Relaxed structures from a DFT study of the fcc Ir(111) / 4 atomic planes of bcc W(110) / fcc Ir(111) junction

They can include metastable forms and reference structures, such as a clean host or a free molecule. Learned potentials proposed many of the starting structures, and made any amorphous part.

The stack (Ir150W56), relaxed in r2SCAN under constraints:
206
Lattice="8.1821 0 0 1.4145 11.8735 0 0 0 43" pbc="T T F"
Ir 2.726 1.594 6.5
Ir 5.453 1.594 6.5
Ir 8.181 1.594 6.5
Ir 1.372 3.968 6.5
Ir 4.1 3.968 6.5
Ir 6.827 3.968 6.5
Ir 2.746 6.343 6.5
Ir 5.473 6.343 6.5
Ir 8.201 6.343 6.5
Ir 1.393 8.718 6.5
Ir 4.12 8.718 6.5
Ir 6.847 8.718 6.5
Ir 2.766 11.092 6.5
Ir 5.494 11.092 6.5
Ir 8.221 11.092 6.5
Ir 1.36 0.8 8.713
Ir 4.088 0.8 8.713
Ir 6.815 0.8 8.713
Ir 2.734 3.175 8.713
Ir 5.462 3.175 8.713
Ir 8.189 3.175 8.713
Ir 1.381 5.549 8.713
Ir 4.108 5.549 8.713
Ir 6.835 5.549 8.713
Ir 2.755 7.924 8.713
Ir 5.482 7.924 8.713
Ir 8.209 7.924 8.713
Ir 1.401 10.299 8.713
Ir 4.128 10.299 8.713
Ir 6.856 10.299 8.713
Ir 5.445 0.002 10.895
Ir 8.165 0 10.908
Ir 1.358 2.38 10.896
Ir 4.077 2.378 10.887
Ir 6.817 2.383 10.889
Ir 2.756 4.766 10.897
Ir 5.475 4.758 10.895
Ir 8.209 4.767 10.894
Ir 1.405 7.138 10.913
Ir 4.14 7.139 10.906
Ir 6.861 7.132 10.914
Ir 2.759 9.503 10.913
Ir 5.499 9.506 10.905
Ir 8.223 9.503 10.923
Ir 4.115 11.868 10.893
Ir 2.698 1.547 13.094
Ir 5.424 1.584 13.07
Ir 8.162 1.591 13.113
Ir 4.112 3.935 13.105
Ir 1.411 3.983 13.09
Ir 6.853 3.967 13.072
Ir 5.506 6.329 13.122
Ir 8.252 6.34 13.134
Ir 2.798 6.365 13.119
Ir 4.126 8.734 13.122
Ir 6.85 8.714 13.138
Ir 2.753 11.072 13.139
Ir 5.47 11.094 13.096
Ir 8.204 11.096 13.144
Ir 1.41 8.711 13.163
Ir 6.735 0.869 15.31
Ir 2.703 3.087 15.284
Ir 5.494 3.203 15.312
Ir 8.223 3.238 15.26
Ir 6.823 10.316 15.336
Ir 1.216 0.732 15.4
Ir 4.033 0.826 15.387
Ir 1.526 5.533 15.35
Ir 4.207 5.466 15.362
Ir 6.905 5.552 15.42
Ir 2.879 7.902 15.433
Ir 5.549 7.88 15.357
Ir 4.14 10.313 15.442
Ir 8.215 7.897 15.477
Ir 1.302 10.249 15.479
W 5.081 1.967 17.599
W 5.83 4.574 17.625
W 5.608 11.291 17.624
W 7.257 0.284 17.703
W 2.164 1.279 17.663
W 8.023 2.823 17.697
W 2.891 3.831 17.676
W 8.787 5.381 17.662
W 3.7 6.338 17.705
W 6.751 7.132 17.655
W 1.6 7.984 17.665
W 4.633 8.806 17.655
W 7.737 9.65 17.668
W 2.628 10.569 17.669
W 0.542 0.762 19.923
W 3.559 1.612 19.922
W 6.541 2.444 19.93
W 1.379 3.315 19.92
W 4.394 4.154 19.923
W 7.387 4.994 19.927
W 2.229 5.872 19.925
W 5.26 6.698 19.924
W 8.289 7.539 19.922
W 3.147 8.421 19.931
W 6.185 9.235 19.918
W 9.23 10.084 19.927
W 4.084 10.95 19.928
W 7.103 11.773 19.92
W 7.212 0.326 22.176
W 2.051 1.197 22.184
W 5.037 2.021 22.183
W 8.059 2.883 22.184
W 2.888 3.736 22.175
W 5.877 4.57 22.176
W 0.717 5.439 22.188
W 3.747 6.278 22.175
W 6.774 7.115 22.177
W 1.628 7.995 22.179
W 4.668 8.815 22.185
W 7.71 9.654 22.174
W 2.569 10.533 22.185
W 5.592 11.352 22.187
W 0.657 0.853 24.442
W 6.542 2.394 24.397
W 1.405 3.407 24.439
W 7.273 4.953 24.439
W 2.196 5.922 24.397
W 8.254 7.552 24.437
W 3.116 8.39 24.447
W 6.215 9.228 24.438
W 9.283 10.136 24.438
W 7.164 11.736 24.409
W 3.577 1.541 24.504
W 4.322 4.147 24.486
W 5.229 6.709 24.454
W 4.088 10.874 24.478
Ir 6.663 7.485 26.63
Ir 7.935 9.832 26.626
Ir 7.828 0.321 26.685
Ir 2.474 0.414 26.713
Ir 2.639 5.05 26.745
Ir 5.347 5.141 26.695
Ir 1.326 7.484 26.673
Ir 3.996 7.458 26.748
Ir 2.588 9.898 26.662
Ir 5.169 0.451 26.792
Ir 1.116 2.667 26.816
Ir 3.92 2.785 26.796
Ir 6.639 2.823 26.849
Ir 8.139 5.121 26.765
Ir 5.271 9.893 26.765
Ir 8.035 8.295 28.943
Ir 1.137 1.132 29.011
Ir 3.86 1.168 29.035
Ir 6.599 1.174 28.989
Ir 2.542 3.516 29
Ir 5.282 3.549 29.038
Ir 8.021 3.564 29.014
Ir 1.238 5.948 28.987
Ir 3.944 5.911 28.985
Ir 6.691 5.925 28.975
Ir 2.568 8.319 28.982
Ir 5.291 8.296 28.967
Ir 3.909 10.679 29.006
Ir 6.643 10.679 28.96
Ir 9.375 10.659 28.96
Ir 2.513 1.961 31.218
Ir 5.254 1.966 31.216
Ir 7.976 1.963 31.209
Ir 1.19 4.349 31.208
Ir 3.909 4.341 31.211
Ir 6.644 4.351 31.212
Ir 2.577 6.723 31.199
Ir 5.299 6.715 31.192
Ir 8.026 6.722 31.193
Ir 1.199 9.088 31.191
Ir 3.938 9.091 31.199
Ir 6.663 9.087 31.181
Ir 2.553 11.451 31.21
Ir 5.298 11.459 31.209
Ir 8.018 11.457 31.195
Ir 2.525 0.384 33.392
Ir 5.253 0.384 33.392
Ir 7.98 0.384 33.392
Ir 1.172 2.758 33.392
Ir 3.899 2.758 33.392
Ir 6.626 2.758 33.392
Ir 2.546 5.133 33.392
Ir 5.273 5.133 33.392
Ir 8 5.133 33.392
Ir 1.192 7.508 33.392
Ir 3.919 7.508 33.392
Ir 6.647 7.508 33.392
Ir 2.566 9.882 33.392
Ir 5.293 9.882 33.392
Ir 8.021 9.882 33.392
Ir 1.163 1.177 35.605
Ir 3.891 1.177 35.605
Ir 6.618 1.177 35.605
Ir 2.537 3.552 35.605
Ir 5.265 3.552 35.605
Ir 7.992 3.552 35.605
Ir 1.184 5.927 35.605
Ir 3.911 5.927 35.605
Ir 6.638 5.927 35.605
Ir 2.558 8.301 35.605
Ir 5.285 8.301 35.605
Ir 8.012 8.301 35.605
Ir 3.931 10.676 35.605
Ir 6.659 10.676 35.605
Ir 9.386 10.676 35.605

The stack (Ir150W56), relaxed in r2SCAN under constraints:
206
Lattice="8.1821 0 0 1.4145 11.8735 0 0 0 43" pbc="T T F"
Ir 2.726 1.594 6.5
Ir 5.453 1.594 6.5
Ir 8.181 1.594 6.5
Ir 1.372 3.968 6.5
Ir 4.1 3.968 6.5
Ir 6.827 3.968 6.5
Ir 2.746 6.343 6.5
Ir 5.473 6.343 6.5
Ir 8.201 6.343 6.5
Ir 1.393 8.718 6.5
Ir 4.12 8.718 6.5
Ir 6.847 8.718 6.5
Ir 2.766 11.092 6.5
Ir 5.494 11.092 6.5
Ir 8.221 11.092 6.5
Ir 1.36 0.8 8.713
Ir 4.088 0.8 8.713
Ir 6.815 0.8 8.713
Ir 2.734 3.175 8.713
Ir 5.462 3.175 8.713
Ir 8.189 3.175 8.713
Ir 1.381 5.549 8.713
Ir 4.108 5.549 8.713
Ir 6.835 5.549 8.713
Ir 2.755 7.924 8.713
Ir 5.482 7.924 8.713
Ir 8.209 7.924 8.713
Ir 1.401 10.299 8.713
Ir 4.128 10.299 8.713
Ir 6.856 10.299 8.713
Ir 2.734 0.021 10.892
Ir 5.462 0.017 10.897
Ir 8.18 0.01 10.895
Ir 1.385 2.383 10.914
Ir 4.114 2.391 10.913
Ir 6.848 2.39 10.908
Ir 2.748 4.753 10.924
Ir 5.468 4.755 10.913
Ir 8.209 4.758 10.909
Ir 1.386 7.127 10.896
Ir 4.103 7.123 10.908
Ir 6.823 7.12 10.893
Ir 2.756 9.508 10.888
Ir 5.479 9.504 10.894
Ir 8.198 9.504 10.886
Ir 2.779 1.596 13.135
Ir 5.505 1.616 13.117
Ir 8.214 1.578 13.126
Ir 1.378 3.959 13.148
Ir 6.835 3.988 13.124
Ir 2.731 6.339 13.148
Ir 5.462 6.327 13.137
Ir 8.178 6.351 13.098
Ir 1.364 8.716 13.068
Ir 4.1 8.706 13.106
Ir 6.823 8.677 13.09
Ir 2.793 11.099 13.066
Ir 5.525 11.099 13.086
Ir 8.231 11.061 13.102
Ir 4.12 3.965 13.164
Ir 4.145 10.34 15.242
Ir 4.226 0.766 15.33
Ir 1.344 5.562 15.344
Ir 2.667 7.986 15.298
Ir 6.805 10.22 15.291
Ir 1.443 10.346 15.306
Ir 6.901 0.719 15.386
Ir 1.437 0.816 15.414
Ir 8.25 3.127 15.375
Ir 5.585 3.155 15.423
Ir 6.851 5.584 15.434
Ir 5.339 7.864 15.414
Ir 8.162 7.978 15.383
Ir 2.76 3.151 15.494
Ir 4.028 5.502 15.495
W 8.357 6.638 17.626
W 6.333 8.518 17.647
W 9.248 9.179 17.599
W 1.813 11.784 17.632
W 3.38 0.781 17.67
W 6.478 1.71 17.709
W 1.318 2.476 17.665
W 4.364 3.362 17.675
W 7.397 4.164 17.663
W 2.312 5.009 17.67
W 5.386 5.933 17.668
W 3.267 7.536 17.691
W 4.037 10.091 17.711
W 7.074 11.08 17.652
W 1.974 0.365 19.938
W 4.997 1.238 19.928
W 8.021 2.054 19.936
W 2.87 2.911 19.937
W 5.904 3.786 19.94
W 0.758 4.592 19.918
W 3.801 5.452 19.932
W 6.839 6.315 19.925
W 1.681 7.138 19.905
W 4.717 8 19.921
W 7.734 8.85 19.914
W 2.542 9.687 19.917
W 5.566 10.557 19.913
W 8.576 11.387 19.929
W 3.521 0.802 22.189
W 6.51 1.639 22.192
W 1.345 2.489 22.186
W 4.38 3.351 22.201
W 7.404 4.174 22.182
W 2.26 5.038 22.174
W 5.303 5.897 22.189
W 8.339 6.704 22.167
W 3.191 7.579 22.17
W 6.222 8.435 22.171
W 9.247 9.251 22.178
W 4.088 10.124 22.168
W 7.083 10.976 22.177
W 1.911 11.806 22.194
W 2.03 0.4 24.398
W 2.796 2.955 24.414
W 0.673 4.555 24.439
W 3.747 5.48 24.436
W 6.846 6.326 24.445
W 1.695 7.127 24.432
W 4.741 8.011 24.442
W 7.768 8.781 24.397
W 2.682 9.71 24.438
W 4.996 1.307 24.508
W 7.91 1.97 24.459
W 5.885 3.851 24.482
W 5.663 10.575 24.475
W 8.586 11.284 24.452
Ir 2.024 4.98 26.612
Ir 3.291 7.332 26.614
Ir 6.069 2.506 26.725
Ir 0.708 2.619 26.697
Ir 7.382 4.899 26.673
Ir 8.646 7.326 26.681
Ir 5.98 7.353 26.734
Ir 4.612 9.668 26.69
Ir 7.328 9.764 26.721
Ir 4.603 0.137 26.8
Ir 7.421 0.262 26.816
Ir 3.38 2.495 26.809
Ir 4.706 4.918 26.765
Ir 1.82 9.715 26.773
Ir 1.899 0.141 26.863
Ir 1.929 6.517 28.942
Ir 1.948 1.775 29.001
Ir 4.683 1.766 29.039
Ir 7.408 1.806 29.017
Ir 3.317 4.142 28.959
Ir 6.052 4.132 29.009
Ir 0.586 4.155 28.97
Ir 4.671 6.521 28.959
Ir 7.396 6.494 28.983
Ir 3.269 8.886 28.97
Ir 6.017 8.904 28.98
Ir 8.726 8.866 28.989
Ir 1.936 11.255 29.021
Ir 4.668 11.256 29.039
Ir 7.412 11.294 29.003
Ir 0.569 0.977 31.213
Ir 3.291 0.973 31.219
Ir 6.031 0.977 31.221
Ir 1.945 3.358 31.199
Ir 4.662 3.354 31.211
Ir 7.407 3.362 31.214
Ir 3.3 5.728 31.183
Ir 6.021 5.723 31.198
Ir 8.763 5.726 31.194
Ir 1.934 8.091 31.193
Ir 4.663 8.098 31.192
Ir 7.383 8.091 31.199
Ir 3.314 10.461 31.215
Ir 6.05 10.471 31.212
Ir 8.767 10.464 31.21
Ir 1.919 0.182 33.394
Ir 4.647 0.182 33.394
Ir 7.374 0.182 33.394
Ir 0.566 2.557 33.394
Ir 3.293 2.557 33.394
Ir 6.021 2.557 33.394
Ir 1.94 4.931 33.394
Ir 4.667 4.931 33.394
Ir 7.394 4.931 33.394
Ir 3.314 7.306 33.394
Ir 6.041 7.306 33.394
Ir 8.768 7.306 33.394
Ir 1.96 9.681 33.394
Ir 4.687 9.681 33.394
Ir 7.415 9.681 33.394
Ir 1.928 1.763 35.607
Ir 4.655 1.763 35.607
Ir 7.383 1.763 35.607
Ir 0.574 4.138 35.607
Ir 3.302 4.138 35.607
Ir 6.029 4.138 35.607
Ir 1.948 6.512 35.607
Ir 4.676 6.512 35.607
Ir 7.403 6.512 35.607
Ir 3.322 8.887 35.607
Ir 6.049 8.887 35.607
Ir 8.777 8.887 35.607
Ir 1.969 11.262 35.607
Ir 4.696 11.262 35.607
Ir 7.423 11.262 35.607

The stack (Ir150W56), relaxed in r2SCAN under constraints:
206
Lattice="8.1821 0 0 1.4145 11.8735 0 0 0 43" pbc="T T F"
Ir 2.726 1.594 6.5
Ir 5.453 1.594 6.5
Ir 8.181 1.594 6.5
Ir 1.372 3.968 6.5
Ir 4.1 3.968 6.5
Ir 6.827 3.968 6.5
Ir 2.746 6.343 6.5
Ir 5.473 6.343 6.5
Ir 8.201 6.343 6.5
Ir 1.393 8.718 6.5
Ir 4.12 8.718 6.5
Ir 6.847 8.718 6.5
Ir 2.766 11.092 6.5
Ir 5.494 11.092 6.5
Ir 8.221 11.092 6.5
Ir 1.36 0.8 8.713
Ir 4.088 0.8 8.713
Ir 6.815 0.8 8.713
Ir 2.734 3.175 8.713
Ir 5.462 3.175 8.713
Ir 8.189 3.175 8.713
Ir 1.381 5.549 8.713
Ir 4.108 5.549 8.713
Ir 6.835 5.549 8.713
Ir 2.755 7.924 8.713
Ir 5.482 7.924 8.713
Ir 8.209 7.924 8.713
Ir 1.401 10.299 8.713
Ir 4.128 10.299 8.713
Ir 6.856 10.299 8.713
Ir 5.447 0.003 10.897
Ir 1.357 2.379 10.893
Ir 4.077 2.379 10.885
Ir 6.816 2.383 10.888
Ir 2.755 4.767 10.896
Ir 5.472 4.76 10.894
Ir 8.209 4.77 10.891
Ir 1.407 7.141 10.913
Ir 4.141 7.14 10.909
Ir 6.859 7.133 10.914
Ir 2.761 9.505 10.914
Ir 5.502 9.508 10.911
Ir 8.223 9.502 10.925
Ir 4.117 11.869 10.893
Ir 9.578 11.871 10.908
Ir 2.701 1.552 13.089
Ir 5.425 1.593 13.069
Ir 8.159 1.578 13.104
Ir 4.11 3.937 13.101
Ir 1.401 3.973 13.082
Ir 6.852 3.977 13.064
Ir 5.509 6.327 13.126
Ir 8.254 6.347 13.134
Ir 2.799 6.365 13.117
Ir 4.129 8.738 13.126
Ir 2.756 11.077 13.138
Ir 5.472 11.101 13.101
Ir 8.205 11.086 13.15
Ir 1.413 8.716 13.165
Ir 6.852 8.707 13.151
Ir 8.203 3.21 15.236
Ir 6.726 0.859 15.301
Ir 2.681 3.097 15.29
Ir 5.504 3.227 15.306
Ir 1.515 5.511 15.319
Ir 6.82 10.308 15.349
Ir 1.22 0.741 15.414
Ir 4.043 0.859 15.384
Ir 4.189 5.468 15.388
Ir 6.919 5.568 15.413
Ir 2.878 7.905 15.42
Ir 5.541 7.873 15.386
Ir 4.148 10.337 15.436
Ir 8.244 7.902 15.498
Ir 1.327 10.253 15.501
W 2.221 1.408 17.645
W 5.141 2.072 17.601
W 2.972 3.977 17.644
W 5.897 4.677 17.633
W 5.666 11.407 17.633
W 7.345 0.434 17.69
W 8.127 2.991 17.702
W 0.702 5.56 17.669
W 3.798 6.486 17.702
W 6.814 7.248 17.67
W 1.678 8.133 17.68
W 4.714 8.939 17.672
W 7.803 9.78 17.674
W 2.691 10.697 17.674
W 5.752 0.036 19.913
W 0.605 0.894 19.925
W 3.623 1.747 19.902
W 6.618 2.584 19.909
W 1.464 3.449 19.909
W 4.477 4.288 19.912
W 7.477 5.136 19.929
W 2.321 6.003 19.929
W 5.344 6.83 19.94
W 8.371 7.685 19.943
W 3.221 8.55 19.947
W 6.254 9.369 19.937
W 9.29 10.223 19.943
W 4.142 11.081 19.929
W 7.228 0.486 22.183
W 2.079 1.309 22.17
W 5.113 2.171 22.164
W 8.147 3.024 22.168
W 2.994 3.846 22.165
W 6.022 4.713 22.173
W 0.857 5.564 22.18
W 3.875 6.401 22.197
W 6.901 7.266 22.19
W 1.71 8.108 22.208
W 4.723 8.95 22.199
W 7.753 9.815 22.202
W 2.579 10.649 22.194
W 5.607 11.508 22.171
W 5.651 0.085 24.429
W 3.569 1.71 24.431
W 6.627 2.605 24.436
W 1.52 3.415 24.418
W 4.578 4.283 24.432
W 2.392 5.893 24.423
W 5.491 6.849 24.443
W 6.188 9.43 24.401
W 3.987 11.006 24.444
W 0.566 0.959 24.46
W 7.597 5.144 24.45
W 8.433 7.737 24.496
W 3.157 8.433 24.472
W 9.226 10.33 24.498
Ir 5.031 2.025 26.61
Ir 6.319 4.364 26.637
Ir 5.184 11.532 26.633
Ir 2.208 1.972 26.666
Ir 7.719 2.003 26.746
Ir 0.838 4.433 26.714
Ir 3.505 4.394 26.718
Ir 7.662 6.696 26.744
Ir 2.346 11.438 26.692
Ir 4.926 6.739 26.842
Ir 2.256 6.803 26.794
Ir 9.149 9.064 26.774
Ir 3.779 9.193 26.788
Ir 7.851 11.435 26.788
Ir 6.442 9.05 26.85
Ir 3.639 1.198 28.947
Ir 0.922 1.179 28.994
Ir 6.376 1.194 28.957
Ir 2.256 3.541 28.983
Ir 4.975 3.566 28.952
Ir 7.721 3.58 28.966
Ir 3.599 5.922 29.009
Ir 6.332 5.933 29.007
Ir 0.894 5.96 28.997
Ir 5.035 8.323 29.021
Ir 7.772 8.317 29.044
Ir 2.322 8.357 29.015
Ir 3.699 10.724 29.007
Ir 6.425 10.699 28.981
Ir 9.164 10.689 29.028
Ir 2.282 0.413 31.206
Ir 5.001 0.41 31.191
Ir 7.721 0.406 31.206
Ir 0.895 2.773 31.197
Ir 3.633 2.773 31.192
Ir 6.356 2.779 31.186
Ir 2.264 5.141 31.206
Ir 4.997 5.139 31.206
Ir 7.728 5.15 31.204
Ir 0.944 7.525 31.22
Ir 3.663 7.522 31.215
Ir 6.389 7.519 31.218
Ir 2.331 9.909 31.222
Ir 5.052 9.907 31.212
Ir 7.771 9.903 31.218
Ir 2.276 1.984 33.396
Ir 5.003 1.984 33.396
Ir 7.731 1.984 33.396
Ir 0.923 4.359 33.396
Ir 3.65 4.359 33.396
Ir 6.377 4.359 33.396
Ir 2.296 6.734 33.396
Ir 5.024 6.734 33.396
Ir 7.751 6.734 33.396
Ir 3.67 9.108 33.396
Ir 6.398 9.108 33.396
Ir 9.125 9.108 33.396
Ir 2.317 11.483 33.396
Ir 5.044 11.483 33.396
Ir 7.771 11.483 33.396
Ir 0.911 1.19 35.609
Ir 3.638 1.19 35.609
Ir 6.365 1.19 35.609
Ir 2.285 3.565 35.609
Ir 5.012 3.565 35.609
Ir 7.739 3.565 35.609
Ir 0.931 5.94 35.609
Ir 3.658 5.94 35.609
Ir 6.386 5.94 35.609
Ir 2.305 8.315 35.609
Ir 5.032 8.315 35.609
Ir 7.76 8.315 35.609
Ir 3.679 10.689 35.609
Ir 6.406 10.689 35.609
Ir 9.133 10.689 35.609

The stack (Ir149W56), relaxed in r2SCAN under constraints:
205
Lattice="8.1821 0 0 1.4145 11.8735 0 0 0 43" pbc="T T F"
Ir 2.726 1.594 6.5
Ir 5.453 1.594 6.5
Ir 8.181 1.594 6.5
Ir 1.372 3.968 6.5
Ir 4.1 3.968 6.5
Ir 6.827 3.968 6.5
Ir 2.746 6.343 6.5
Ir 5.473 6.343 6.5
Ir 8.201 6.343 6.5
Ir 1.393 8.718 6.5
Ir 4.12 8.718 6.5
Ir 6.847 8.718 6.5
Ir 2.766 11.092 6.5
Ir 5.494 11.092 6.5
Ir 8.221 11.092 6.5
Ir 1.36 0.8 8.713
Ir 4.088 0.8 8.713
Ir 6.815 0.8 8.713
Ir 2.734 3.175 8.713
Ir 5.462 3.175 8.713
Ir 8.189 3.175 8.713
Ir 1.381 5.549 8.713
Ir 4.108 5.549 8.713
Ir 6.835 5.549 8.713
Ir 2.755 7.924 8.713
Ir 5.482 7.924 8.713
Ir 8.209 7.924 8.713
Ir 1.401 10.299 8.713
Ir 4.128 10.299 8.713
Ir 6.856 10.299 8.713
Ir 5.446 0.003 10.897
Ir 1.357 2.38 10.894
Ir 4.076 2.379 10.886
Ir 6.816 2.383 10.888
Ir 2.754 4.766 10.896
Ir 5.472 4.759 10.894
Ir 8.208 4.77 10.891
Ir 1.407 7.141 10.913
Ir 4.14 7.14 10.908
Ir 6.86 7.133 10.913
Ir 2.761 9.505 10.914
Ir 5.503 9.508 10.91
Ir 8.222 9.502 10.924
Ir 4.116 11.869 10.893
Ir 9.578 11.872 10.908
Ir 2.701 1.552 13.09
Ir 5.426 1.592 13.07
Ir 8.159 1.58 13.107
Ir 4.108 3.936 13.101
Ir 1.401 3.974 13.085
Ir 6.851 3.976 13.066
Ir 5.508 6.327 13.125
Ir 8.255 6.347 13.133
Ir 2.799 6.365 13.115
Ir 4.13 8.738 13.123
Ir 6.853 8.708 13.149
Ir 2.755 11.078 13.139
Ir 5.472 11.101 13.101
Ir 1.414 8.715 13.163
Ir 8.205 11.088 13.151
Ir 8.201 3.215 15.241
Ir 6.727 0.861 15.305
Ir 2.679 3.096 15.291
Ir 5.5 3.225 15.305
Ir 1.517 5.515 15.323
Ir 6.82 10.309 15.349
Ir 1.219 0.743 15.416
Ir 4.043 0.858 15.385
Ir 4.191 5.471 15.382
Ir 6.916 5.569 15.41
Ir 2.879 7.904 15.413
Ir 5.543 7.876 15.38
Ir 4.147 10.336 15.433
Ir 8.24 7.904 15.491
Ir 1.328 10.254 15.498
W 2.226 1.401 17.649
W 5.144 2.062 17.602
W 2.973 3.968 17.644
W 5.894 4.665 17.628
W 5.668 11.401 17.633
W 7.344 0.424 17.7
W 8.123 2.973 17.71
W 0.694 5.542 17.67
W 3.795 6.477 17.703
W 6.812 7.237 17.664
W 1.675 8.125 17.671
W 4.713 8.933 17.669
W 7.804 9.771 17.674
W 2.694 10.694 17.672
W 5.756 0.023 19.918
W 0.607 0.886 19.934
W 3.623 1.738 19.911
W 6.618 2.569 19.922
W 1.461 3.438 19.912
W 4.474 4.274 19.917
W 7.473 5.119 19.93
W 2.314 5.995 19.916
W 5.342 6.816 19.929
W 8.369 7.671 19.934
W 3.22 8.549 19.936
W 6.257 9.354 19.926
W 9.292 10.214 19.941
W 4.144 11.078 19.931
W 7.25 0.458 22.218
W 2.084 1.319 22.187
W 5.112 2.132 22.168
W 8.145 2.999 22.196
W 2.979 3.851 22.17
W 5.996 4.686 22.18
W 0.841 5.536 22.181
W 3.867 6.398 22.176
W 6.874 7.221 22.191
W 1.72 8.095 22.184
W 4.742 8.931 22.18
W 7.777 9.789 22.194
W 2.596 10.653 22.202
W 5.643 11.474 22.173
W 3.573 1.698 24.43
W 6.602 2.511 24.423
W 4.522 4.208 24.416
W 2.439 5.966 24.414
W 8.432 7.593 24.401
W 3.193 8.546 24.446
W 6.3 9.286 24.394
W 4.119 11.034 24.392
W 5.669 0.007 24.505
W 0.622 0.954 24.522
W 1.516 3.488 24.493
W 7.481 5.071 24.456
W 5.339 6.795 24.504
W 9.247 10.261 24.51
Ir 0.868 5.829 26.441
Ir 7.94 3.261 26.46
Ir 6.917 7.556 26.543
Ir 4.776 9.339 26.465
Ir 3.823 0.035 26.587
Ir 7.211 0.59 26.6
Ir 5.041 2.419 26.559
Ir 5.843 5.114 26.575
Ir 3.436 7.118 26.636
Ir 1.229 8.621 26.591
Ir 7.306 10.2 26.632
Ir 2.658 11.107 26.563
Ir 2.17 2.092 26.683
Ir 3.247 4.518 26.671
Ir 0.803 1.276 28.84
Ir 9.065 10.816 28.807
Ir 3.596 1.344 28.929
Ir 6.283 1.357 28.925
Ir 2.158 3.656 28.937
Ir 4.969 3.734 28.886
Ir 4.977 8.388 28.938
Ir 7.727 8.463 28.917
Ir 3.673 10.789 28.94
Ir 7.673 3.719 28.97
Ir 3.568 6.009 28.986
Ir 0.867 6.064 28.997
Ir 6.36 6.102 28.953
Ir 2.317 8.399 28.954
Ir 6.329 10.819 28.961
Ir 2.205 2.103 31.138
Ir 4.945 2.122 31.137
Ir 7.675 2.11 31.118
Ir 0.866 4.487 31.14
Ir 6.307 4.491 31.149
Ir 3.623 9.237 31.136
Ir 6.345 9.234 31.131
Ir 9.08 9.243 31.119
Ir 2.256 11.603 31.103
Ir 4.983 11.632 31.146
Ir 7.717 11.611 31.114
Ir 3.59 4.458 31.157
Ir 4.97 6.844 31.152
Ir 2.251 6.86 31.152
Ir 7.699 6.878 31.152
Ir 2.209 0.53 33.325
Ir 4.937 0.53 33.325
Ir 7.664 0.53 33.325
Ir 0.856 2.905 33.325
Ir 3.583 2.905 33.325
Ir 6.311 2.905 33.325
Ir 2.23 5.28 33.325
Ir 4.957 5.28 33.325
Ir 7.684 5.28 33.325
Ir 3.604 7.655 33.325
Ir 6.331 7.655 33.325
Ir 9.058 7.655 33.325
Ir 2.25 10.029 33.325
Ir 4.977 10.029 33.325
Ir 7.705 10.029 33.325
Ir 0.847 1.324 35.538
Ir 3.575 1.324 35.538
Ir 6.302 1.324 35.538
Ir 2.221 3.699 35.538
Ir 4.949 3.699 35.538
Ir 7.676 3.699 35.538
Ir 0.868 6.074 35.538
Ir 3.595 6.074 35.538
Ir 6.323 6.074 35.538
Ir 2.242 8.448 35.538
Ir 4.969 8.448 35.538
Ir 7.696 8.448 35.538
Ir 3.616 10.823 35.538
Ir 6.343 10.823 35.538
Ir 9.07 10.823 35.538
